Relaxed surfaces of Ba2Ta2O7 (Cmcm)

Miller indices refer to the conventional cell with roughly a = 4.1 Å, b = 27.4 Å, c = 5.9 Å. A slab's termination, or an adsorbate's site, needn't be the most stable one. Unless it was free, the lattice is the bulk crystal's, which may come from another functional.

A (010) slab (4 Ba, 14 O and 4 Ta atoms), relaxed in r2SCAN:
22
Lattice="4.0419 0 0 0 5.882 0 0 0 27.1344" pbc="T T F"
O 2.021 2.992 7.935
O 2.021 5.831 7.935
Ba 0 1.471 8.547
Ta 2.021 4.412 9.057
O 0 4.412 9.399
O 2.021 0.035 10.79
O 2.021 2.906 10.79
Ta 2.021 1.471 12.039
Ba 0 4.412 12.094
O 0 1.471 12.198
O 2.021 0 13.567
O 2.021 2.941 13.567
O 0 4.412 14.936
Ba 0 1.471 15.04
Ta 2.021 4.412 15.096
O 2.021 2.976 16.344
O 2.021 5.847 16.344
O 0 1.471 17.735
Ta 2.021 1.471 18.077
Ba 0 4.412 18.587
O 2.021 0.051 19.2
O 2.021 2.89 19.2

A (132) slab (20 Ba, 70 O and 20 Ta atoms), relaxed in r2SCAN with the first 42 atoms held:
110
Lattice="9.9974 0 0 4.9025 14.14 0 0 0 28.1897" pbc="T T F"
Ta 7.306 10.765 11.83
O 4.037 2.523 12.139
Ba 9.036 2.597 12.158
O 1.546 3.877 12.502
O 6.529 3.882 12.482
O 8.095 9.282 12.564
Ta 12.304 13.546 12.555
Ba 10.67 9.344 12.688
O 9.036 5.22 12.842
O 3.248 9.23 12.766
O 5.671 10.72 13.047
O 11.459 6.71 13.122
Ba 4.037 6.596 13.201
Ta 2.403 2.393 13.334
O 6.613 6.657 13.325
O 8.178 12.058 13.407
O 13.162 12.063 13.386
Ba 5.671 13.343 13.731
O 10.67 13.417 13.75
O 3.268 0.6 14.095
O 8.267 0.6 14.095
Ta 7.402 5.174 14.059
Ta 4.037 10.166 14.131
O 0.769 1.923 14.44
Ba 5.768 1.997 14.459
O 3.261 3.282 14.783
O 8.275 3.277 14.804
O 4.826 8.683 14.865
Ta 9.036 12.947 14.856
Ba 7.402 8.744 14.989
O 5.768 4.62 15.143
O 9.977 8.63 15.068
O 12.401 10.12 15.348
O 8.191 6.11 15.423
Ba 10.766 5.996 15.502
Ta 9.132 1.793 15.635
O 3.344 6.057 15.626
O 4.91 11.458 15.708
O 9.894 11.463 15.687
Ba 12.401 12.743 16.032
O 7.402 12.817 16.051
Ta 4.134 4.574 16.36
O 9.202 4.461 7.542
O 3.106 6.204 8.001
Ba 10.569 6.911 8.292
O 9.379 9.169 8.326
O 10.732 11.933 8.275
Ba 12.051 13.993 8.944
Ta 9.002 3.437 9.014
O 4.47 12.881 9.127
O 9.742 1.714 9.188
O 2.15 0.289 9.277
Ta 10.121 10.542 9.289
Ta 3.847 5.998 9.645
O 5.03 1.633 9.711
Ba 2.5 2.688 9.68
O 7.32 3.276 9.823
O 4.786 4.405 10.043
O 11.551 9.671 10.062
O 10.059 4.359 10.226
Ta 5.529 13.937 10.193
O 4.732 7.451 10.31
Ba 3.988 10.508 10.431
O 6.488 9.837 10.484
O 2.342 5.793 10.701
O 8.963 11.147 10.74
O 9.866 7.057 10.832
Ba 7.297 7.437 10.866
Ta 5.69 2.808 11.033
O 11.524 12.683 11.102
O 6.409 12.576 11.213
Ba 8.926 13.831 11.302
O 13.916 14.11 11.513
O 1.55 1.254 11.81
Ta 10.635 5.692 11.836
O 6.582 1.253 11.853
O 14.855 14.087 16.337
Ta 10.801 9.648 16.354
O 9.889 14.086 16.38
O 7.52 1.229 16.677
Ba 2.513 1.509 16.887
O 5.03 2.764 16.976
O 9.912 2.657 17.087
Ta 5.749 12.532 17.157
Ba 4.142 7.903 17.324
O 11.571 8.283 17.357
O 2.476 4.193 17.45
O 9.097 9.547 17.489
O 4.951 5.503 17.706
Ba 7.451 4.832 17.758
O 6.707 7.889 17.88
Ta 5.91 1.403 17.996
O 11.377 10.98 17.964
O 9.885 5.668 18.127
O 6.653 10.935 18.147
O 14.116 12.063 18.366
Ta 7.592 9.342 18.545
Ba 8.939 12.652 18.509
O 6.409 13.707 18.478
O 4.387 0.911 18.913
Ta 11.316 4.797 18.901
O 11.695 13.626 19.002
O 6.969 2.459 19.063
Ba 9.386 1.346 19.245
Ta 12.434 11.903 19.176
O 10.704 3.407 19.915
O 12.058 6.171 19.864
Ba 10.867 8.429 19.898
O 8.333 9.136 20.189
O 12.235 10.879 20.648

A (110) slab (12 Ba, 42 O and 12 Ta atoms), relaxed in r2SCAN:
66
Lattice="5.882 0 0 0 13.8311 0 0 0 27.7957" pbc="T T F"
O 4.306 0.191 7.507
O 0.183 2.662 8.046
O 2.845 2.765 8.243
Ta 4.426 1.786 8.319
O 2.611 5.572 8.467
O 5.845 5.429 8.6
Ta 1.368 4.255 8.716
Ba 1.146 7.786 8.838
O 4.523 9.52 9.253
Ba 4.376 12.1 9.446
O 1.477 12.259 9.753
O 4.503 1.17 10.096
Ba 1.505 1.077 10.23
O 1.45 3.854 10.537
Ba 4.199 5.362 10.641
O 2.862 7.757 10.793
O 5.616 7.595 10.921
Ta 4.292 8.937 10.997
O 3.009 10.573 11.442
O 0.037 10.452 11.484
Ta 1.429 11.707 11.525
O 0.06 13.232 11.909
O 3.067 13.318 11.854
Ta 4.412 0.924 12.255
O 0.095 2.104 12.294
O 3.009 2.197 12.349
Ta 1.352 3.782 12.719
O 5.845 4.967 12.713
O 2.688 5.064 12.752
Ba 1.327 7.443 12.983
O 4.321 8.763 13.223
Ba 4.417 11.507 13.599
O 1.537 11.593 13.689
O 4.478 0.466 14.106
Ba 1.476 0.553 14.197
O 1.38 3.296 14.573
Ba 4.268 4.616 14.813
O 5.629 6.995 15.044
O 2.904 7.092 15.083
Ta 4.293 8.278 15.077
O 0.068 9.862 15.446
O 3.036 9.955 15.502
Ta 1.471 11.136 15.541
O 0.126 12.572 15.942
O 3.001 12.659 15.887
Ta 4.37 0.353 16.27
O 2.978 1.607 16.312
O 0.068 1.486 16.354
Ta 1.351 3.123 16.799
O 2.674 4.464 16.874
O 5.803 4.302 17.003
Ba 1.258 6.698 17.155
O 4.391 8.205 17.259
Ba 4.447 10.982 17.566
O 1.562 10.889 17.7
O 4.418 13.632 18.043
Ba 1.435 13.79 18.35
O 1.582 2.54 18.543
Ba 4.087 4.273 18.957
Ta 4.309 7.804 19.079
O 2.904 6.631 19.196
O 5.552 6.488 19.329
Ta 1.485 10.274 19.477
O 5.786 9.294 19.552
O 3.124 9.398 19.749
O 1.365 11.868 20.289

A (041) slab (24 Ba, 84 O and 24 Ta atoms), relaxed in r2SCAN with the first 50 atoms held:
132
Lattice="8.0839 0 0 -2.021 18.0447 0 0 0 29.1805" pbc="T T F"
Ba 0 17.909 12.186
Ba 4.042 17.909 12.186
O 0 1.917 12.36
O 4.042 1.917 12.36
Ba 2.021 3.971 12.534
Ba 6.063 3.971 12.534
Ba 0 12.857 12.651
Ba 4.042 12.857 12.651
O 0 5.943 12.795
O 4.042 5.943 12.795
O 0 10.134 13.224
O 4.042 10.134 13.224
O 2.021 13.832 13.923
O 6.063 13.832 13.923
O 0 15.853 13.954
O 4.042 15.853 13.954
Ta 2.021 15.654 14.125
Ta 6.063 15.654 14.125
O 2.021 17.871 14.175
O 6.063 17.871 14.175
O 2.021 1.839 14.367
O 6.063 1.839 14.367
Ta 0 1.706 14.481
Ta 4.042 1.706 14.481
O 0 3.835 14.59
O 4.042 3.835 14.59
Ta 0 5.964 14.699
Ta 4.042 5.964 14.699
O 2.021 5.83 14.814
O 6.063 5.83 14.814
O 0 7.843 15.005
O 4.042 7.843 15.005
Ta 0 10.06 15.056
Ta 4.042 10.06 15.056
O 2.021 9.861 15.227
O 6.063 9.861 15.227
O 0 11.882 15.258
O 4.042 11.882 15.258
O 2.021 15.58 15.957
O 6.063 15.58 15.957
O 0 1.727 16.386
O 4.042 1.727 16.386
Ba 2.021 12.857 16.53
Ba 6.063 12.857 16.53
Ba 2.021 3.699 16.646
Ba 6.063 3.699 16.646
O 0 5.752 16.82
O 4.042 5.752 16.82
Ba 2.021 7.805 16.994
Ba 6.063 7.805 16.994
Ba 1.934 0.311 8.185
Ba 6.147 0.312 8.184
O 6.062 16.605 8.157
O -0.001 1.982 8.408
O 4.042 1.994 8.387
O 6.087 10.605 8.434
O 1.991 10.657 8.429
Ba 0.01 9.119 8.497
Ba 4.029 9.211 8.508
O 0.001 6.505 8.602
O 4.04 6.584 8.59
O 4.045 12.194 9.434
O 2.034 14.195 9.364
Ta 2.03 12.205 9.524
O -0.008 12.251 9.465
Ta 6.082 12.116 9.596
O 6.038 14.094 9.717
Ta 6.059 15.972 9.928
O 0.051 16.137 9.93
O 3.988 16.155 9.931
O 2.015 17.91 9.981
Ta 4.041 2.255 10.196
Ta 2.02 15.938 10.153
O 0.003 0.106 10.308
Ta 0 2.161 10.259
Ta 4.041 6.23 10.336
O 2.045 2.013 10.374
O 6.038 2.007 10.373
Ta -0.001 6.171 10.351
O 4.045 4.102 10.487
O -0.004 4.075 10.561
O 2.03 6.082 10.706
O 6.053 6.1 10.702
O 0.016 8.041 10.811
O 4.024 8.082 10.816
O 6.064 11.516 11.3
O 2.022 11.755 11.276
O 2.021 15.828 11.978
O 6.063 15.991 11.955
Ba 6.064 8.532 12.42
Ba 2.019 8.43 12.483
Ba 0.002 17.284 16.698
Ba 4.041 17.183 16.761
O 4.042 9.723 17.226
O 0 9.886 17.202
O -0.001 13.959 17.904
O 4.04 14.198 17.88
O 6.081 17.633 18.365
O 2.005 17.673 18.369
O 2.012 1.588 18.474
O 6.073 1.569 18.478
O 4.046 3.595 18.619
O -0.003 3.568 18.693
Ta 0.001 1.439 18.844
Ta 4.043 1.499 18.829
O 1.997 5.656 18.807
O 6.088 5.662 18.807
Ta 4.042 5.508 18.921
O 4.039 7.564 18.872
Ta 0 5.414 18.984
Ta 0.001 9.776 19.028
O 0.006 7.804 19.2
O 6.117 9.559 19.249
O 1.97 9.577 19.251
Ta 4.045 9.742 19.253
O 4.066 11.62 19.463
Ta 4.023 13.598 19.585
Ta -0.009 13.509 19.656
O 2.029 13.463 19.716
O 6.06 13.52 19.746
O -0.013 11.519 19.817
O 0.002 1.086 20.59
O 4.041 1.165 20.579
O 4.018 15.109 20.747
Ba 6.076 16.504 20.672
Ba 2.011 16.595 20.683
O 0 5.676 20.794
O 4.043 5.687 20.773
O 0.03 15.057 20.752
Ba 2.107 7.359 20.995
Ba 5.979 7.358 20.996
O 4.042 9.109 21.023

A (152) slab (20 Ba, 70 O and 20 Ta atoms), relaxed in r2SCAN with the first 38 atoms held:
110
Lattice="9.9974 0 0 -1.8266 14.9185 0 0 0 26.7507" pbc="T T F"
O 3.344 6.104 11.368
O 7.498 1.254 11.739
O 2.403 10.16 11.72
Ta -0.961 13.029 11.67
Ba 2.499 1.324 11.77
Ta 4.134 4.525 11.864
O -0.008 2.544 12.288
O 5.006 2.535 12.307
O -0.104 11.435 12.262
O 4.91 11.427 12.282
Ta 0.769 9.446 12.706
O 2.499 3.811 12.85
Ba 2.403 12.647 12.8
O 7.402 12.717 12.83
Ta 5.864 0.942 12.9
O 1.558 7.867 13.202
Ba 4.134 7.908 13.334
Ba 7.498 5.115 13.417
O 4.923 5.239 13.357
O 6.709 7.784 13.394
O -0.096 13.971 13.375
O 4.902 13.971 13.375
O 0.076 5.156 13.549
O 4.23 0.306 13.92
O -0.865 9.213 13.901
Ta 5.768 12.081 13.851
Ba 9.228 0.376 13.951
Ta 0.865 3.578 14.045
O 6.625 10.488 14.443
O 1.738 1.588 14.488
O 6.721 1.596 14.469
O 1.642 10.479 14.463
Ta 7.498 8.498 14.887
O 9.228 2.863 15.031
Ba -0.865 11.699 14.981
O 4.134 11.769 15.012
Ta 0.769 14.912 15.081
O 8.287 6.919 15.383
O 2.951 2.596 7.508
O 7.265 12.786 7.466
O 7.128 4.48 8.042
O 8.358 10.007 8.227
Ba -1.204 14.77 8.223
O 1.092 13.275 8.257
Ta 7.273 11.4 8.625
O 3.566 14.749 8.583
O 1.856 5.256 8.729
Ba 5.89 2.32 8.806
Ta 2.148 3.438 8.873
Ba 3.903 7.094 8.979
O 6.377 7.057 9.09
O 3.107 9.572 9.087
O 8.409 0.961 9.198
Ba 0.756 10.669 9.16
O 5.647 10.972 9.508
Ta 2.339 13.793 9.528
O 0.774 2.307 9.584
Ta 7.105 5.426 9.6
O 3.182 12.21 10.038
O 8.291 12.172 10.022
O 3.438 3.303 10.214
O 8.148 3.599 10.359
Ta 3.989 10.307 10.539
Ba 5.603 13.792 10.527
O 5.633 4.741 10.584
Ta 8.99 2.019 10.679
O 8.313 6.261 10.84
O 0.667 13.668 10.762
Ba 7.444 8.669 10.929
O 4.822 8.744 11.02
O 0.08 8.844 11.082
Ba 0.76 6.124 11.207
O -1.784 14.762 11.152
O 3.106 14.829 11.26
Ba 0.874 6.899 15.544
O 6.699 13.112 15.491
O 1.591 13.179 15.599
O 1.554 4.179 15.669
O 6.809 4.279 15.73
Ba 4.188 4.354 15.822
O 3.319 6.762 15.911
O -0.859 14.274 15.988
Ta 2.641 11.004 16.072
Ta 7.642 2.717 16.212
O 5.999 8.282 16.166
Ba 4.202 14.149 16.224
O 3.483 9.424 16.392
O 8.193 9.72 16.537
O 8.45 0.813 16.713
O 3.341 0.851 16.728
O 5.984 2.051 17.243
Ta 4.527 7.597 17.15
O 0.861 10.717 17.167
Ta 7.466 14.149 17.222
Ba 0.878 2.354 17.59
O 3.222 12.063 17.553
O 8.525 3.451 17.664
O 5.254 5.966 17.66
Ba 7.729 5.929 17.772
Ta -0.514 9.585 17.878
Ba 5.742 10.703 17.945
O -0.222 7.767 18.022
Ta 4.359 1.623 18.125
O 6.239 13.193 18.168
O 3.273 3.016 18.524
Ba 1.011 13.172 18.528
O -1.284 14.666 18.494
O 4.504 8.543 18.709
O 8.681 10.427 19.243
O 4.367 0.238 19.285

A (172) slab (24 Ba, 84 O and 24 Ta atoms), relaxed in r2SCAN with the first 56 atoms held:
132
Lattice="9.9974 0 0 1.4417 16.0155 0 0 0 28.8187" pbc="T T F"
O 0.769 2.404 12.072
Ba 5.768 2.469 12.112
Ta 7.306 11.624 12.114
Ba 4.037 7.236 12.228
O 1.462 7.368 12.186
O 6.613 7.259 12.365
O 8.095 9.992 12.391
Ba 10.67 10.015 12.527
Ta 7.402 5.628 12.642
O 3.248 9.883 12.569
Ba 8.94 14.782 12.643
O 3.941 14.847 12.683
O 3.261 3.607 12.792
O 8.275 3.596 12.81
Ta 9.132 1.937 13.18
O 5.671 11.23 13.266
O 0 0 13.393
O 4.999 0 13.393
O 5.768 4.786 13.521
Ta 2.307 14.079 13.607
O 3.164 12.419 13.977
O 8.178 12.408 13.995
Ba 2.499 1.233 14.144
O 7.498 1.168 14.104
Ta 4.037 10.388 14.145
O 8.191 6.132 14.218
Ba 0.769 6 14.26
O 3.344 6.023 14.396
O 4.826 8.756 14.422
O 9.977 8.648 14.601
Ba 7.402 8.779 14.559
Ta 4.134 4.392 14.673
Ba 5.671 13.546 14.675
O 10.67 13.611 14.715
O 5.006 2.36 14.842
O 9.99 2.371 14.824
Ta 5.864 0.701 15.211
O 2.403 9.994 15.298
O 3.172 14.78 15.425
O 8.171 14.78 15.425
O 2.499 3.55 15.553
Ta 9.036 12.843 15.639
O 4.91 11.173 16.027
O 9.894 11.183 16.009
O 5.671 15.948 16.136
O 4.923 4.896 16.249
Ta 10.766 9.152 16.177
Ba 10.67 16.013 16.175
Ba 7.498 4.764 16.292
O 10.073 4.787 16.428
O 1.558 7.52 16.454
O 6.709 7.412 16.633
Ba 4.134 7.543 16.59
Ta 0.865 3.156 16.705
Ba 2.403 12.31 16.707
O 7.402 12.376 16.746
O 3.26 8.472 7.281
O 4.95 5.76 7.988
O 7.68 15.882 7.955
Ba 1.04 9.671 8.137
O 9.716 11.784 8.355
Ba 4.007 0.91 8.548
Ta 3.897 7.329 8.515
O 6.322 2.947 8.61
O 8.765 1.042 8.764
Ta 5.502 4.41 9.254
O 1.994 13.395 9.295
Ta 7.312 0.087 9.38
O 1.753 2.201 9.503
O 2.473 6.883 9.613
O 9.881 7.818 9.594
O 4.972 8.2 9.679
Ta 10.411 12.563 9.838
Ba 9.091 3.227 9.871
O 9.544 14.502 9.896
O 4.713 14.921 10.008
O 4.03 3.703 10.074
Ba 7.399 8.724 10.267
O 1.409 10.951 10.274
Ba 2.1 15.755 10.366
O 5.715 0.214 10.646
O 6.607 4.936 10.648
O 6.408 11.1 10.59
O 1.332 4.718 10.654
Ta 0.724 6.562 10.713
Ba 3.856 12.138 10.781
Ta 2.332 2.986 11.121
O 8.995 12.273 11.319
O 8.277 1.211 11.441
O 3.341 1.274 11.45
O 9.047 5.994 11.519
Ta 5.585 15.329 11.608
O 1.525 13.537 12.005
O 6.437 13.65 11.956
O 6.645 1.243 16.813
O 1.734 1.13 16.862
Ta 4.028 15.466 17.211
O 9.121 8.785 17.299
O 4.83 13.505 17.369
O 9.891 13.568 17.378
O 9.173 2.507 17.5
Ta 5.839 11.794 17.698
Ba 4.315 2.641 18.038
Ta 7.447 8.218 18.106
O 1.763 3.679 18.229
O 1.563 9.843 18.171
O 6.838 10.062 18.165
O 2.455 14.566 18.172
O 6.761 3.828 18.545
Ba 7.512 15.04 18.453
Ba 0.771 6.055 18.551
O 4.141 11.077 18.745
O 4.899 15.874 18.81
O 8.625 0.278 18.922
Ba 9.077 11.553 18.947
Ta 7.757 2.217 18.981
O 3.199 6.58 19.139
O 8.287 6.962 19.225
O 5.698 7.897 19.206
O 6.418 12.578 19.315
Ta 10.856 14.693 19.439
O 6.176 1.385 19.524
Ta 2.669 10.369 19.565
O 9.404 13.738 20.055
O 1.849 11.832 20.209
Ta 4.274 7.45 20.304
Ba 4.164 13.87 20.271
O 8.452 2.996 20.464
Ba 7.131 5.109 20.682
O 3.221 9.019 20.83
O 1.932 14.913 20.864
O 4.911 6.308 21.538

A (113) slab (24 Ba, 84 O and 24 Ta atoms), relaxed in r2SCAN with the first 58 atoms held:
132
Lattice="13.4772 0 0 1.8183 13.7111 0 0 0 28.3327" pbc="T T F"
O 12.199 2.933 12.01
O 2.995 9.707 11.993
O 12.137 5.833 12.069
O 5.399 8.177 12.22
Ta 9.733 12.313 12.161
Ba 2.995 12.412 12.168
O 1.177 1.506 12.348
Ta 7.915 4.55 12.545
O 5.461 11.061 12.534
Ba 1.177 5.707 12.619
O 3.637 0.113 12.701
Ba 7.915 8.231 12.782
O 3.631 2.877 12.867
Ta 14.654 9.388 12.857
O 7.915 12.432 13.053
Ba 6.097 1.526 13.234
Ta 12.835 1.625 13.24
O 3.693 5.761 13.181
O 10.432 8.105 13.332
O 6.097 4.231 13.408
O 10.37 11.005 13.391
O 8.557 0.057 13.581
O 8.563 2.819 13.771
O 8.5 5.72 13.829
O 12.835 9.593 13.754
Ta 6.097 12.199 13.922
Ba 12.835 12.299 13.928
O 1.762 8.063 13.98
O 11.017 1.393 14.109
Ta 4.278 4.437 14.305
O 1.824 10.947 14.295
Ba 11.017 5.594 14.38
O 0 0 14.461
Ba 4.278 8.118 14.542
O 13.471 2.764 14.627
Ta 11.017 9.275 14.617
O 4.278 12.318 14.813
O 13.534 5.648 14.942
Ba 2.46 1.412 14.994
Ta 9.199 1.512 15
O 6.795 7.991 15.093
O 2.46 4.118 15.168
O 6.733 10.892 15.151
O 6.739 13.654 15.341
O 4.926 2.706 15.531
O 9.199 9.48 15.514
O 4.864 5.606 15.59
O 11.602 7.95 15.741
Ta 2.46 12.086 15.682
Ba 9.199 12.185 15.688
O 7.38 1.279 15.869
Ta 0.642 4.323 16.066
Ba 7.38 5.48 16.14
O 11.665 10.834 16.055
O 11.659 13.598 16.221
Ba 14.119 8.004 16.303
O 9.835 2.65 16.388
Ta 7.38 9.161 16.377
O 1.504 3.744 7.585
O 7.383 8.28 8.161
O 8.665 10.937 8.192
O 7.205 1.455 8.501
Ba 10.312 12.843 8.714
Ba 8.403 6.081 8.979
O 6.012 4.163 9.108
Ta 1.401 4.38 9.225
Ba 1.62 8.893 9.307
Ta 8.021 9.579 9.251
O 12.814 10.724 9.308
O 11.032 0.046 9.378
Ba 13.491 1.108 9.461
O 10.799 5.467 9.465
O 2.046 6.107 9.552
O 1.749 12.259 9.725
Ta 6.389 2.495 9.757
O 13.117 4.069 9.836
O 4.101 8.545 9.783
O 9.141 8.385 10.198
O 6.373 10.117 10.194
O 2.489 0.316 10.253
Ta 13.439 12.168 10.294
O 2.378 3.235 10.385
Ba 6.788 12.755 10.374
O 4.826 1.752 10.584
Ba 4.695 5.907 10.623
Ta 11.492 4.615 10.919
O 9.037 11.057 10.903
O 7.341 0.114 11.011
Ba 11.417 9.256 11.125
O 7.5 2.965 11.196
Ta 4.788 9.502 11.188
O 11.546 12.347 11.326
O 7.315 5.86 11.355
Ba 9.768 1.44 11.515
Ta 2.948 1.67 11.493
O 14.072 8.247 11.497
O 9.764 4.27 11.753
O 14.04 11.039 11.847
O 12.304 0.179 11.921
O 14.22 12.171 16.493
Ba 12.123 1.219 16.821
Ta 5.735 1.605 16.847
O 9.813 5.629 16.829
O 12.376 3.984 16.901
O 3.086 10.706 16.924
O 3.209 13.508 17.149
O 5.552 9.414 17.158
O 1.339 2.717 17.322
O 1.266 5.509 17.325
O 3.19 7.629 17.344
Ba 5.666 12.173 17.354
O 7.956 7.908 17.549
Ta 12.485 11.8 17.582
O 3.895 1.23 17.774
Ba 3.588 5.089 17.828
O 7.872 10.759 17.797
O 6.322 2.947 17.886
Ta 3.85 9.257 17.937
Ta 10.963 4.758 17.985
Ba 10.572 8.38 18.138
O 8.136 13.638 18.069
Ta 2.047 1.249 18.223
O 12.998 10.224 18.322
O 10.566 11.82 18.441
Ba 9.031 1.407 18.622
O 12.839 13.356 18.596
O 11.624 6.211 18.857
Ta 8.773 12.019 18.896
O 10.204 3.547 19.126
O 3.942 9.471 19.667
O 1.701 1.207 19.93
O 8.422 11.89 20.601
